Relaxed point defects in Ag2CdSnSe3S (P1)

Each is one defect in a periodic cell, named by the atoms that it adds and removes. Nearby atoms may have rearranged, and its site needn't be the most stable one. Unless it was free, the lattice is the bulk crystal's, which may come from another functional.

Ag in place of one Sn atom (Ag13Cd6S6Se18Sn5, charge -2, atomic moments summing to 0.7 μB), relaxed in r2SCAN+rVV10:
48
Lattice="2.9972 -9.2002 -5.7672 -3.0236 9.2084 -5.7941 11.8831 -0.0527 0.0284" pbc="T T T"
Se 4.453 1.51 -10.212
Se 10.443 1.451 -10.242
Se 7.374 -1.671 -10.066
Se 1.456 -1.711 -9.987
Cd 2.997 0.047 -8.698
Cd 8.852 0.024 -8.692
Ag 5.63 -3.089 -8.472
Ag -0.411 3.125 -8.489
Ag 11.527 -3.155 -8.447
Ag 5.493 2.983 -8.434
Se 1.482 -4.554 -7.203
Se 7.409 -4.45 -7.17
S 10.441 -1.326 -7.185
Se 1.41 1.603 -7.212
Se 7.351 1.56 -7.154
S 4.451 4.828 -7.171
S -1.517 4.889 -7.18
S 4.454 -1.375 -7.109
Ag 9.322 -3.191 -5.967
Ag 3.334 2.974 -5.888
Ag 9.291 2.96 -5.911
Ag 5.973 -6.151 -5.845
Ag 3.523 -3.336 -5.814
Sn 0.065 0.003 -5.777
Sn 5.939 6.12 -5.752
Sn 0.007 6.169 -5.752
Sn 11.947 -6.154 -5.733
Sn 5.968 -0.046 -5.722
Se 1.554 -1.708 -4.609
Se 1.488 4.547 -4.472
Se 7.46 4.507 -4.498
Se 7.484 -1.636 -4.434
Se 10.332 1.25 -4.255
Se 10.389 -4.846 -4.192
Se 4.446 1.301 -4.19
Se 4.539 -4.914 -4.086
Cd 5.824 -3.048 -2.907
Cd 11.835 -3.039 -2.927
Cd -0.021 2.988 -2.914
Cd 5.783 3.213 -2.883
Ag 2.496 -0.115 -2.805
Ag 8.503 -0.05 -2.654
S 1.518 1.667 -1.507
Se 10.347 -1.495 -1.386
Se 4.378 -1.43 -1.395
S 7.45 1.793 -1.429
Ag 0.429 -0.058 -0.181
Ag 6.218 0.082 -0.069

Cd in place of one S atom (Ag12Cd7S5Se18Sn6, charge +2), loosely relaxed in r2SCAN+rVV10:
48
Lattice="2.9972 -9.2002 -5.7672 -3.0236 9.2084 -5.7941 11.8831 -0.0527 0.0284" pbc="T T T"
Ag 11.759 -0.495 -11.167
Se 4.603 1.531 -10.235
Se 10.335 1.56 -10.18
Se 7.376 -1.848 -9.941
Se 1.633 -1.707 -9.869
Cd 2.999 0.22 -8.672
Ag 11.644 -3.194 -8.555
Cd 8.805 -0.13 -8.598
Ag -0.341 3.282 -8.526
Ag 5.435 -3.133 -8.352
Ag 5.51 3.077 -8.392
S 10.51 -1.438 -7.26
S 4.512 -1.189 -7.172
Se 7.422 1.629 -7.23
Se 1.319 1.66 -7.238
Se 1.625 -4.722 -7.147
Se 7.314 -4.5 -7.104
S 4.457 4.85 -7.11
S -1.551 4.877 -7.08
Cd 3.347 -6.682 -6.258
Ag 3.241 2.997 -5.992
Ag 3.654 -3.155 -5.926
Ag 9.32 -3.161 -5.94
Sn 0.054 -0.036 -5.842
Sn 6.048 0.062 -5.756
Ag 9.366 2.839 -5.832
Sn 0.046 6.24 -5.82
Ag 3.473 9.156 -5.789
Sn 5.987 -6.21 -5.739
Sn 11.748 -6.116 -5.722
Sn 5.987 6.059 -5.679
Se 1.436 -1.848 -4.727
Se 7.527 -1.584 -4.51
Se 7.501 4.415 -4.451
Se 1.509 4.587 -4.503
Se 4.446 1.426 -4.293
Se 10.316 -4.778 -4.155
Se 10.33 1.044 -4.166
Se 4.649 -4.663 -4.056
Cd -0.582 3.371 -3.671
Ag 3.103 -0.595 -3.358
Cd 5.768 3.205 -2.883
Cd 11.848 -3.051 -2.847
Cd 6.023 -2.819 -2.748
Ag 8.344 -0.097 -2.559
Se 10.253 -1.515 -1.417
S 7.356 1.794 -1.421
Se 4.44 -1.261 -1.305

Cd in place of one S atom (Ag12Cd7S5Se18Sn6, charge -2), loosely relaxed in r2SCAN+rVV10:
48
Lattice="2.9972 -9.2002 -5.7672 -3.0236 9.2084 -5.7941 11.8831 -0.0527 0.0284" pbc="T T T"
Se 1.432 -1.404 -10.275
Se 10.297 1.603 -10.12
Se 7.195 -1.766 -9.933
Se 4.685 1.616 -9.936
Cd 2.891 0.12 -8.757
Cd 8.736 -0.015 -8.717
Ag 11.901 -3.105 -8.646
Ag -0.308 3.218 -8.442
Ag 5.482 -3.313 -8.265
Ag 5.635 3.289 -8.201
S 10.487 -1.366 -7.419
Se 13.41 -4.889 -7.324
S 4.451 -1.271 -7.193
Se 1.412 1.642 -7.163
Se 7.47 1.67 -7.133
S 4.178 4.912 -7.123
S -1.286 5.053 -7.116
Se 7.566 -4.425 -7.021
Ag 3.436 -3.343 -6.107
Sn 6.184 -6.317 -5.872
Ag 9.435 -2.965 -5.864
Sn 11.792 -0.016 -5.872
Ag 9.434 3.192 -5.898
Ag 9.147 -9.192 -5.767
Sn 5.963 0.097 -5.836
Sn 11.85 -6.018 -5.7
Ag 2.764 3.494 -5.672
Sn 5.755 6.115 -5.69
Sn 0.411 6.149 -5.462
Se 1.285 -1.835 -4.818
Se 7.429 -1.538 -4.542
Se 4.448 1.672 -4.505
Se 7.425 4.587 -4.512
Se 4.574 -4.882 -4.322
Se 10.237 1.255 -4.34
Se 10.38 -4.663 -4.111
Ag 3.175 -0.486 -3.865
Se 1.236 3.963 -3.677
Cd 5.761 -2.932 -3.051
Cd 5.901 3.192 -2.841
Cd 11.942 -3.009 -2.695
Ag 8.41 0.048 -2.729
Cd 0.025 2.036 -2.328
Se 4.375 -1.151 -1.613
Se 10.099 -1.568 -1.435
Cd 2.217 0.519 -1.408
S 7.399 1.778 -1.319
Ag 11.728 0.115 -0.191

Cd in place of one Se atom (Ag12Cd7S6Se17Sn6, charge +2), relaxed in r2SCAN+rVV10:
48
Lattice="2.9972 -9.2002 -5.7672 -3.0236 9.2084 -5.7941 11.8831 -0.0527 0.0284" pbc="T T T"
Se 10.502 1.433 -10.281
Se 1.405 -1.693 -10.109
Se 7.413 -1.802 -9.997
Cd 8.991 -0.098 -8.786
Ag 5.43 -3.063 -8.647
Ag 11.516 -3.08 -8.514
Ag -0.48 3.057 -8.451
Cd 2.574 -0.328 -8.252
Ag 5.979 3.294 -8.147
Se 7.222 -4.476 -7.263
Se 7.369 1.388 -7.286
Se 13.326 -4.535 -7.207
S -1.568 4.829 -7.173
S 4.372 4.803 -7.156
S 4.484 -1.411 -7.115
S 10.408 -1.38 -7.129
Se 1.324 1.614 -7.107
Ag 9.079 -3.161 -5.971
Ag 9.178 2.865 -5.959
Ag 3.363 2.901 -5.897
Ag 3.37 -3.263 -5.825
Sn -0.008 6.108 -5.79
Sn 5.951 6.058 -5.755
Sn 6.085 -6.184 -5.689
Sn 12.061 -6.134 -5.724
Sn 5.952 -0.053 -5.701
Sn 11.809 -0.046 -5.645
Cd 8.618 -7.064 -4.935
Se 1.497 4.475 -4.578
Se 1.504 -1.622 -4.508
Se 7.478 4.466 -4.481
Se 7.483 -1.6 -4.399
Se 10.406 -4.772 -4.298
Se 4.415 1.266 -4.174
Se 4.468 -4.913 -4.149
Se 10.27 1.328 -4.138
Cd 5.747 3.201 -2.986
Cd 5.84 -3.044 -2.938
Cd -0.045 3.122 -2.94
Cd 11.846 -2.98 -2.813
Ag 2.482 -0.035 -2.717
Ag 8.434 0.025 -2.594
Se 10.269 -1.469 -1.368
Se 4.346 -1.448 -1.428
S 1.561 1.83 -1.423
S 7.29 1.819 -1.231
Ag 6.519 -0.422 -0.388
Ag 0.407 -0.026 -0.273

Cd in place of one Se atom (Ag12Cd7S6Se17Sn6, charge -2), relaxed in r2SCAN+rVV10:
48
Lattice="2.9972 -9.2002 -5.7672 -3.0236 9.2084 -5.7941 11.8831 -0.0527 0.0284" pbc="T T T"
Se 4.68 1.419 -10.367
Se 10.46 1.456 -10.218
Se 7.376 -1.784 -10.007
Se 1.492 -1.661 -9.884
Cd 8.949 -0.142 -8.652
Cd 3.036 0.191 -8.741
Ag 5.284 3.073 -8.471
Ag 11.632 -3.215 -8.359
Ag 5.539 -3.135 -8.338
Ag -0.948 2.945 -8.17
Se 1.594 2.172 -7.711
Se 7.324 1.58 -7.369
S 4.427 5.108 -7.407
Se 7.304 -4.656 -7.112
Se 1.683 -4.552 -7.118
S 10.376 -1.492 -7.089
S 4.41 -1.31 -7.097
S 10.235 4.874 -6.94
Ag 3.421 3.212 -6.076
Sn 0.358 -0.027 -5.995
Sn 5.82 -6.37 -5.787
Ag 9.175 -3.25 -5.836
Sn 6.006 0.048 -5.84
Ag 9.168 2.808 -5.827
Sn 5.923 6.106 -5.791
Sn 12.002 -6.09 -5.72
Sn 0.006 6.182 -5.674
Ag 3.648 -3.197 -5.453
Se 1.492 -1.944 -4.48
Se 7.461 4.529 -4.475
Se 7.39 -1.543 -4.431
Se 4.436 1.448 -4.389
Se 1.505 4.539 -4.438
Se 10.437 1.136 -4.328
Se 10.369 -4.907 -4.159
Cd 4.43 -5.153 -3.709
Cd 5.312 -2.656 -3.179
Ag 2.793 -0.261 -3.079
Cd -0.089 2.931 -2.99
Cd 5.839 3.161 -2.908
Cd 11.721 -3.062 -2.823
Ag 8.614 -0.032 -2.723
S 1.624 1.486 -1.731
S 7.58 1.865 -1.489
Se 10.366 -1.421 -1.284
Se 4.371 -1.274 -1.156
Ag 6.627 -0.001 -0.157
Ag 0.521 -0.047 -0.122

Cd in place of one Se atom (Ag12Cd7S6Se17Sn6, charge +1, atomic moments summing to 0.6 μB), loosely relaxed in r2SCAN+rVV10:
48
Lattice="2.9972 -9.2002 -5.7672 -3.0236 9.2084 -5.7941 11.8831 -0.0527 0.0284" pbc="T T T"
Se 10.448 1.471 -10.298
Se 1.463 -1.656 -10.07
Cd 4.942 1.25 -10.07
Se 7.399 -1.785 -10.015
Cd 8.956 -0.052 -8.78
Ag 5.438 -3.042 -8.578
Ag 11.536 -3.089 -8.531
Cd 2.898 -0.118 -8.496
Ag -0.433 3.106 -8.519
Ag 5.898 3.232 -8.189
Se 7.295 -4.437 -7.28
Se 13.274 -4.573 -7.186
S 10.434 -1.36 -7.177
Se 7.39 1.426 -7.222
Se 1.376 1.608 -7.219
S 4.375 4.813 -7.151
S -1.529 4.87 -7.213
S 4.462 -1.432 -7.022
Ag 9.164 -3.133 -5.973
Ag 9.27 2.919 -5.959
Ag 3.314 2.909 -5.909
Ag 3.284 -3.289 -5.81
Sn 0.009 0.006 -5.756
Sn 0.002 6.145 -5.804
Sn 5.967 6.083 -5.774
Sn 6.154 -6.178 -5.748
Sn 11.912 -6.153 -5.734
Sn 5.968 -0.057 -5.675
Se 1.54 -1.587 -4.488
Se 1.482 4.516 -4.542
Se 7.492 4.486 -4.514
Se 7.534 -1.593 -4.387
Se 10.337 -4.77 -4.266
Se 4.523 -4.883 -4.194
Se 4.422 1.301 -4.182
Se 10.315 1.28 -4.218
Cd -0.112 3.121 -2.971
Cd 5.796 3.202 -2.972
Cd 5.866 -3.034 -2.944
Cd 11.817 -3.02 -2.903
Ag 2.479 0.024 -2.688
Ag 8.453 0.03 -2.557
Se 10.318 -1.469 -1.387
Se 4.365 -1.422 -1.437
S 1.513 1.877 -1.434
S 7.275 1.815 -1.318
Ag 6.514 -0.315 -0.354
Ag 0.436 -0.004 -0.245

Cd in place of one Ag atom (Ag11Cd7S6Se18Sn6, charge +1), relaxed in r2SCAN+rVV10:
48
Lattice="2.9972 -9.2002 -5.7672 -3.0236 9.2084 -5.7941 11.8831 -0.0527 0.0284" pbc="T T T"
Se 4.52 1.435 -10.27
Se 10.433 1.426 -10.24
Se 7.392 -1.779 -9.966
Se 1.434 -1.722 -9.992
Cd 8.831 0.026 -8.689
Cd 2.899 0.064 -8.716
Ag 5.493 -3.07 -8.465
Ag 5.489 3.034 -8.464
Ag -0.461 3.054 -8.467
Ag 11.467 -3.13 -8.448
Se 13.317 -4.562 -7.156
Se 7.333 -4.513 -7.182
S 10.409 -1.329 -7.156
Se 1.393 1.621 -7.206
Se 7.327 1.589 -7.185
S 4.441 4.845 -7.182
S -1.524 4.857 -7.197
S 4.428 -1.294 -7.149
Ag 3.309 2.996 -5.964
Ag 3.414 -3.211 -5.929
Ag 9.331 -3.208 -5.922
Ag 9.3 2.911 -5.918
Sn 0.01 0.039 -5.78
Sn 5.998 -0.047 -5.771
Sn 6.046 -6.158 -5.739
Sn 11.958 -6.164 -5.715
Sn -0.041 6.115 -5.738
Sn 5.952 6.113 -5.739
Se 1.534 -1.604 -4.49
Se 7.502 -1.635 -4.476
Se 1.514 4.535 -4.495
Se 7.484 4.502 -4.5
Se 4.494 1.397 -4.253
Se 4.449 -4.882 -4.214
Se 10.384 -4.859 -4.193
Se 10.36 1.268 -4.178
Cd 5.906 -3.072 -2.967
Cd 11.788 -3.063 -2.884
Cd -0.091 3.139 -2.95
Cd 5.918 3.179 -2.869
Cd 2.764 -0.025 -2.781
Ag 8.478 -0.05 -2.668
Se 4.439 -1.507 -1.366
Se 10.318 -1.477 -1.391
S 1.529 1.727 -1.438
S 7.449 1.768 -1.387
Ag 0.362 -0.073 -0.138
Ag 6.412 -0.091 -0.109

Cd in place of one Sn atom (Ag12Cd7S6Se18Sn5, charge -2), relaxed in r2SCAN+rVV10:
48
Lattice="2.9972 -9.2002 -5.7672 -3.0236 9.2084 -5.7941 11.8831 -0.0527 0.0284" pbc="T T T"
Se 4.61 1.391 -10.206
Se 10.432 1.438 -10.244
Se 7.404 -1.768 -10.02
Se 1.461 -1.716 -9.973
Cd 8.824 0.02 -8.711
Cd 2.978 0.094 -8.733
Ag 11.47 -3.127 -8.466
Ag -0.435 3.122 -8.492
Ag 5.549 -3.113 -8.431
Ag 5.489 3.027 -8.45
Se 13.311 -4.577 -7.189
Se 7.413 -4.464 -7.197
S 10.422 -1.305 -7.174
Se 1.394 1.622 -7.221
Se 7.351 1.564 -7.163
S 4.431 4.832 -7.169
S -1.54 4.894 -7.155
S 4.449 -1.319 -7.137
Ag 9.33 -3.199 -5.963
Ag 3.448 -3.253 -5.913
Ag 3.352 2.947 -5.907
Ag 9.317 2.912 -5.931
Sn 0.055 0.022 -5.77
Sn 5.958 6.089 -5.754
Sn 0.006 6.17 -5.757
Cd 6.069 -6.17 -5.718
Sn 11.949 -6.159 -5.731
Sn 5.983 -0.046 -5.73
Se 1.558 -1.647 -4.571
Se 1.491 4.539 -4.486
Se 7.482 4.476 -4.509
Se 7.482 -1.653 -4.444
Se 10.404 -4.837 -4.185
Se 4.452 1.292 -4.191
Se 10.348 1.251 -4.216
Se 4.423 -4.825 -4.146
Cd 5.807 -3.06 -2.923
Cd 11.852 -3.027 -2.923
Cd -0.04 3.046 -2.9
Cd 5.813 3.184 -2.895
Ag 2.502 -0.055 -2.744
Ag 8.487 -0.067 -2.659
S 1.485 1.729 -1.458
Se 10.339 -1.501 -1.384
Se 4.384 -1.431 -1.393
S 7.457 1.785 -1.423
Ag 0.44 -0.081 -0.182
Ag 6.353 -0.053 -0.112

Cd in place of one Sn atom (Ag12Cd7S6Se18Sn5, charge -1, atomic moments summing to 0.7 μB), relaxed in r2SCAN+rVV10:
48
Lattice="2.9972 -9.2002 -5.7672 -3.0236 9.2084 -5.7941 11.8831 -0.0527 0.0284" pbc="T T T"
Se 4.591 1.413 -10.192
Se 10.431 1.444 -10.241
Se 7.388 -1.752 -10.032
Se 1.451 -1.715 -9.98
Cd 8.832 0.011 -8.712
Cd 2.972 0.069 -8.724
Ag 11.483 -3.137 -8.463
Ag -0.424 3.109 -8.489
Ag 5.57 -3.106 -8.444
Ag 5.523 3.024 -8.442
Se 13.322 -4.583 -7.19
Se 7.42 -4.459 -7.196
S 10.427 -1.318 -7.179
Se 1.407 1.617 -7.221
Se 7.349 1.562 -7.168
S 4.431 4.821 -7.179
S -1.518 4.879 -7.171
S 4.458 -1.338 -7.135
Ag 3.424 -3.241 -5.887
Ag 9.321 -3.184 -5.945
Ag 9.305 2.927 -5.925
Ag 3.345 2.955 -5.899
Sn 0.056 0.02 -5.782
Sn 5.951 6.094 -5.765
Cd 6.051 -6.163 -5.744
Sn 11.95 -6.16 -5.739
Sn 5.973 -0.041 -5.723
Sn 0.004 6.167 -5.749
Se 1.557 -1.642 -4.561
Se 1.5 4.539 -4.479
Se 7.474 4.488 -4.507
Se 7.483 -1.639 -4.439
Se 10.393 -4.836 -4.203
Se 4.444 1.303 -4.189
Se 10.344 1.258 -4.232
Se 4.427 -4.824 -4.144
Cd 5.819 -3.054 -2.924
Cd 11.848 -3.038 -2.924
Cd -0.04 3.04 -2.911
Cd 5.825 3.175 -2.897
Ag 2.519 -0.069 -2.742
Ag 8.503 -0.061 -2.653
S 1.491 1.706 -1.461
Se 10.345 -1.502 -1.39
Se 4.384 -1.433 -1.391
S 7.451 1.773 -1.417
Ag 0.424 -0.072 -0.166
Ag 6.314 -0.036 -0.105

Sn in place of one S atom (Ag12Cd6S5Se18Sn7, charge -2), loosely relaxed in r2SCAN+rVV10:
48
Lattice="2.9972 -9.2002 -5.7672 -3.0236 9.2084 -5.7941 11.8831 -0.0527 0.0284" pbc="T T T"
Se 10.617 1.439 -10.478
Se 4.595 1.538 -10.083
Se 7.422 -1.762 -9.994
Se 1.47 -1.793 -9.903
Cd 8.931 0.122 -8.907
Cd 2.992 0.005 -8.669
Ag -0.419 3.06 -8.594
Ag 11.264 -3.187 -8.465
Ag 5.615 -3.135 -8.36
Ag 5.686 3.068 -8.257
S 10.428 -1.226 -7.277
Se 7.539 1.544 -7.275
Se 1.433 1.654 -7.254
Se 13.256 -4.458 -7.22
S 4.632 -1.201 -7.169
S -1.418 4.911 -7.233
S 4.332 4.713 -7.089
Se 7.462 -4.386 -6.924
Ag 3.634 -3.208 -6.103
Ag 9.299 3.026 -6.011
Ag 9.361 -9.157 -5.781
Sn 11.994 -6.155 -5.811
Ag 9.519 -3.038 -5.826
Sn 0.034 0.076 -5.836
Sn 0.058 6.221 -5.762
Sn 6.053 -6.168 -5.693
Ag 3.296 2.895 -5.707
Sn 5.89 6.015 -5.746
Sn 5.904 0.32 -5.512
Se 1.51 -1.756 -4.822
Se 7.53 -1.598 -4.535
Se 1.505 4.623 -4.482
Se 7.328 4.354 -4.442
Se 10.274 1.249 -4.305
Se 10.472 -4.869 -4.216
Se 4.503 -4.746 -4.185
Se 3.695 1.481 -3.564
Cd -0.258 3.239 -3.082
Cd 6.032 -2.996 -2.95
Cd 11.886 -3.022 -2.95
Cd 5.6 3.122 -2.796
Ag 8.46 -0.095 -2.671
Ag 2.236 -0.828 -2.561
Sn 1.56 1.693 -1.835
S 7.452 1.787 -1.457
Se 10.297 -1.595 -1.375
Se 4.52 -1.45 -1.39
Ag 0.602 -0.352 -0.327

Sn in place of one S atom (Ag12Cd6S5Se18Sn7, charge -1, atomic moments summing to 0.6 μB), loosely relaxed in r2SCAN+rVV10:
48
Lattice="2.9972 -9.2002 -5.7672 -3.0236 9.2084 -5.7941 11.8831 -0.0527 0.0284" pbc="T T T"
Se 10.551 1.397 -10.416
Se 4.554 1.55 -10.166
Se 7.396 -1.752 -9.998
Se 1.423 -1.702 -10.022
Cd 8.887 0.075 -8.807
Cd 2.961 0.037 -8.713
Ag -0.423 3.031 -8.575
Ag 11.477 -3.217 -8.454
Ag 5.626 -3.125 -8.335
Ag 5.637 2.997 -8.303
S 10.484 -1.284 -7.292
Se 1.507 -4.486 -7.186
S 4.616 -1.16 -7.215
Se 7.494 1.538 -7.206
Se 1.432 1.65 -7.225
S -1.44 4.867 -7.214
S 4.418 4.742 -7.103
Se 7.497 -4.337 -6.937
Ag 3.698 -3.124 -6.052
Ag 9.283 3.012 -5.93
Ag 9.392 -9.139 -5.802
Sn 11.997 -6.18 -5.794
Ag 9.583 -3.048 -5.812
Sn 0.051 0.035 -5.835
Ag 3.256 3.003 -5.777
Sn 0.034 6.217 -5.776
Sn 6.034 -6.068 -5.706
Sn 5.93 6.049 -5.712
Sn 5.895 0.231 -5.484
Se 1.5 -1.777 -4.785
Se 7.533 -1.643 -4.534
Se 7.366 4.39 -4.408
Se 1.464 4.622 -4.423
Se 10.241 1.159 -4.295
Se 10.458 -4.921 -4.208
Se 4.48 -4.724 -4.15
Se 3.743 1.537 -3.669
Cd -0.388 3.195 -3.226
Cd 11.853 -3.075 -2.939
Cd 6.038 -2.997 -2.901
Cd 5.624 3.161 -2.795
Ag 8.383 -0.141 -2.641
Ag 2.228 -0.875 -2.516
Sn 1.68 1.709 -1.931
S 7.462 1.802 -1.476
Se 10.286 -1.591 -1.408
Se 4.509 -1.435 -1.368
Ag 0.494 -0.175 -0.392

Sn in place of one Se atom (Ag12Cd6S6Se17Sn7, charge -2), loosely relaxed in r2SCAN+rVV10:
48
Lattice="2.9972 -9.2002 -5.7672 -3.0236 9.2084 -5.7941 11.8831 -0.0527 0.0284" pbc="T T T"
Se 4.684 1.391 -10.399
Se 10.314 1.374 -10.261
Se 7.406 -1.901 -9.953
Se 1.555 -1.651 -9.88
Cd 2.997 0.288 -8.739
Cd 8.848 -0.138 -8.619
Ag 11.482 -3.084 -8.486
Ag 5.486 2.985 -8.527
Ag 10.705 3.096 -8.385
Ag 5.433 -3.172 -8.314
Se 1.421 2.245 -7.859
Se 13.318 -4.675 -7.3
S 4.412 -1.251 -7.156
Se 7.352 1.548 -7.204
S 4.599 4.898 -7.242
Se 7.359 -4.541 -7.128
S 10.484 -1.336 -7.11
S 10.182 4.912 -6.857
Ag 3.31 3.009 -6.155
Ag 3.239 -3.202 -5.992
Sn 0.455 0.099 -5.965
Ag 9.277 -3.111 -5.878
Sn 11.92 -6.146 -5.767
Ag 9.366 2.72 -5.834
Sn 5.958 0 -5.734
Sn 6.054 6.068 -5.708
Sn 0.06 6.193 -5.684
Sn 5.984 -6.135 -5.595
Se 1.532 4.503 -4.469
Se 1.624 -1.78 -4.416
Se 7.439 -1.582 -4.413
Se 7.527 4.422 -4.447
Se 4.356 1.408 -4.326
Se 10.399 -4.823 -4.203
Se 10.525 1.07 -4.241
Sn 4.108 -4.914 -3.94
Cd -0.01 2.92 -2.962
Cd 5.816 -3.093 -2.898
Cd 11.827 -3.02 -2.879
Cd 5.78 3.159 -2.938
Ag 2.698 -0.132 -2.767
Ag 8.558 -0.036 -2.652
S 1.661 1.685 -1.466
S 7.424 1.797 -1.45
Se 4.484 -1.411 -1.261
Se 10.384 -1.445 -1.305
Ag 6.644 -0.189 -0.168
Ag 0.51 -0.041 -0.111

Sn in place of one Se atom (Ag12Cd6S6Se17Sn7, charge -1, atomic moments summing to 0.6 μB), loosely relaxed in r2SCAN+rVV10:
48
Lattice="2.9972 -9.2002 -5.7672 -3.0236 9.2084 -5.7941 11.8831 -0.0527 0.0284" pbc="T T T"
Se 4.667 1.392 -10.388
Se 10.374 1.419 -10.261
Se 7.393 -1.875 -9.964
Se 1.519 -1.67 -9.866
Cd 8.877 -0.124 -8.653
Cd 2.994 0.241 -8.742
Ag 5.506 2.976 -8.526
Ag 11.498 -3.131 -8.44
Ag 10.733 3.088 -8.355
Ag 5.448 -3.164 -8.324
Se 1.437 2.231 -7.854
Se 1.5 -4.6 -7.264
S 4.573 4.88 -7.252
Se 7.353 1.537 -7.227
Se 7.341 -4.557 -7.122
S 4.395 -1.275 -7.146
S 10.485 -1.335 -7.123
S 10.168 4.921 -6.889
Ag 3.294 3.001 -6.116
Sn 0.436 0.086 -5.964
Ag 3.294 -3.224 -5.885
Ag 9.325 -3.157 -5.939
Sn 11.925 -6.146 -5.77
Sn 5.95 -0.002 -5.76
Ag 9.328 2.749 -5.845
Sn 5.971 -6.209 -5.676
Sn 6.029 6.088 -5.721
Sn 0.022 6.17 -5.658
Se 7.443 -1.625 -4.484
Se 7.502 4.447 -4.452
Se 1.53 4.501 -4.468
Se 1.603 -1.784 -4.427
Se 10.498 1.08 -4.271
Se 4.371 1.399 -4.322
Se 10.393 -4.837 -4.21
Sn 4.273 -4.901 -3.834
Cd -0.048 2.929 -2.991
Cd 11.786 -3.005 -2.893
Cd 5.786 3.158 -2.93
Cd 5.886 -2.878 -2.761
Ag 2.691 -0.126 -2.809
Ag 8.537 -0.059 -2.716
S 1.604 1.657 -1.488
S 7.46 1.797 -1.48
Se 10.354 -1.431 -1.322
Se 4.415 -1.367 -1.209
Ag 6.645 -0.145 -0.164
Ag 0.501 -0.085 -0.112

Sn in place of one Ag atom (Ag11Cd6S6Se18Sn7, charge +3), loosely relaxed in r2SCAN+rVV10:
48
Lattice="2.9972 -9.2002 -5.7672 -3.0236 9.2084 -5.7941 11.8831 -0.0527 0.0284" pbc="T T T"
Se 4.586 1.4 -10.264
Se 10.44 1.418 -10.223
Se 7.365 -1.789 -9.954
Se 1.372 -1.667 -9.997
Cd 8.841 -0.002 -8.681
Cd 2.901 0.071 -8.736
Ag 11.463 -3.178 -8.495
Ag 5.417 -2.998 -8.468
Ag 5.505 3.074 -8.485
Ag -0.48 3.022 -8.43
Se 7.27 -4.452 -7.183
S 10.456 -1.36 -7.165
Se 1.419 1.633 -7.205
Se 7.31 1.584 -7.193
S -1.551 4.831 -7.207
S 4.408 4.827 -7.167
Se 13.335 -4.547 -7.139
S 4.332 -1.302 -7.085
Ag 3.435 -3.286 -5.891
Ag 9.322 -3.206 -5.941
Ag 9.305 2.861 -5.922
Ag 3.258 3.023 -5.921
Sn 6.045 -0.134 -5.846
Sn -0.017 0.094 -5.81
Sn 6.143 -6.168 -5.704
Sn 11.983 -6.161 -5.698
Sn -0.163 6.119 -5.715
Sn 5.927 6.114 -5.735
Se 7.517 -1.649 -4.464
Se 7.471 4.469 -4.549
Se 1.491 4.604 -4.515
Se 1.571 -1.557 -4.407
Se 4.444 -4.992 -4.217
Se 10.394 -4.833 -4.21
Se 10.342 1.237 -4.15
Se 4.577 1.455 -4.249
Cd 5.931 -3.16 -3.04
Cd -0.146 3.178 -3.02
Sn 2.929 0.012 -2.861
Cd 11.727 -3.077 -2.812
Cd 5.996 3.328 -2.745
Ag 8.428 -0.058 -2.65
S 1.618 1.613 -1.534
Se 4.433 -1.493 -1.388
Se 10.273 -1.462 -1.38
S 7.471 1.792 -1.388
Ag 0.297 -0.028 -0.154
Ag 6.495 -0.08 -0.096

Sn in place of one Ag atom (Ag11Cd6S6Se18Sn7, charge +1), loosely relaxed in r2SCAN+rVV10:
48
Lattice="2.9972 -9.2002 -5.7672 -3.0236 9.2084 -5.7941 11.8831 -0.0527 0.0284" pbc="T T T"
Se 10.496 1.361 -10.272
Se 4.475 1.472 -10.325
Se 7.374 -1.782 -10.003
Se 1.497 -1.801 -9.891
Cd 8.835 -0.03 -8.687
Cd 2.926 0.119 -8.696
Ag 5.507 2.995 -8.482
Ag -0.385 3.087 -8.508
Ag 5.543 -3.095 -8.411
Ag 11.335 -3.142 -8.447
Se 7.489 -4.423 -7.172
S 4.468 -1.267 -7.187
Se 1.378 1.621 -7.194
Se 7.358 1.574 -7.194
S 4.337 4.72 -7.179
Se 13.261 -4.506 -7.143
S 10.405 -1.313 -7.108
S -1.486 4.834 -7.147
Ag 3.379 -3.124 -5.949
Ag 3.342 2.846 -5.877
Ag 9.322 2.872 -5.91
Sn 11.98 -6.207 -5.768
Ag 9.426 -3.196 -5.793
Sn 5.847 5.994 -5.76
Sn 6.101 -5.979 -5.724
Sn 0.042 0.026 -5.734
Sn 5.999 -0.032 -5.743
Sn 0.057 6.115 -5.741
Se 1.583 -1.564 -4.457
Se 7.501 -1.635 -4.463
Se 1.586 4.541 -4.491
Se 7.463 4.472 -4.517
Se 10.472 -4.947 -4.153
Se 4.449 -4.759 -4.221
Se 4.457 1.258 -4.165
Se 10.408 1.291 -4.127
Cd -0.131 3.281 -2.982
Cd 11.917 -3.124 -2.936
Cd 5.89 -2.991 -2.886
Cd 5.854 3.115 -2.934
Ag 8.442 0.046 -2.715
Ag 2.521 0.028 -2.633
Se 10.134 -1.679 -1.561
S 1.627 2.064 -1.511
Se 4.352 -1.428 -1.388
S 7.399 1.764 -1.367
Sn 0.384 -0.176 -0.425
Ag 6.35 -0.134 -0.147
